Relaxed structures from a DFT study of the aqueous cleavage of the Hf-O bond of Hf(OH)3-OSi(OH)3 (a cluster model of a silicate of Hf) by water; 3 further explicit waters, hydrolysis

They can include metastable forms and fragments. Learned potentials proposed many of the starting structures.

The reactants' complex (14 H, 1 Hf, 11 O and 1 Si atoms, singlet), relaxed in B3LYP-D4 in a continuum of water:
27
pbc="F F F"
O -3.72 0.057 0.461
Si -2.152 -0.429 0.615
O -1.863 -0.596 2.22
O -2.106 -1.9 -0.153
O -1.094 0.517 -0.111
Hf 0.703 1.404 -0.586
O 2.579 1.776 -1.267
O -0.11 3.061 -1.393
O 0.416 0.164 -2.515
O 0.786 -0.282 2.706
O 0.997 2.005 1.357
O 1.621 -0.653 0.101
O 0.18 -2.317 -1.538
H -4 0.84 0.957
H -0.916 -0.529 2.502
H -2.648 -2.623 0.198
H 3.342 1.19 -1.34
H 0.387 3.74 -1.867
H 0.304 -0.808 -2.332
H 1.229 -0.342 3.565
H 0.911 0.654 2.377
H 1.767 2.549 1.577
H 1.132 0.24 -3.165
H 1.224 -1.413 -0.385
H 1.425 -0.792 1.055
H -0.696 -2.331 -1.08
H 0.302 -3.182 -1.956

The products' complex (14 H, 1 Hf, 11 O and 1 Si atoms, singlet), relaxed in B3LYP-D4 in a continuum of water:
27
pbc="F F F"
O -2.821 1.361 -0.171
Si -3.003 -0.072 -0.945
O -2.297 -0.055 -2.421
O -4.592 -0.32 -1.246
O -2.424 -1.297 -0.022
Hf 1.163 0.611 -0.292
O 0.261 -1.236 0.13
O 0.263 0.679 -2.124
O 2.878 -0.815 -0.905
O 0.323 -1.348 2.84
O -0.286 1.728 0.61
O 2.584 1.988 -0.636
O 2.086 0.372 1.813
H -1.899 1.554 0.163
H -1.333 0.208 -2.404
H -5.207 -0.348 -0.499
H 0.586 -2.071 -0.235
H 0.491 1.376 -2.757
H 2.897 -1.736 -0.596
H 0.668 -2.195 3.161
H 0.189 -1.469 1.863
H -0.231 1.959 1.549
H 3.792 -0.49 -0.861
H 3.534 1.977 -0.803
H -1.43 -1.322 0.076
H 2.28 1.178 2.316
H 1.532 -0.217 2.397
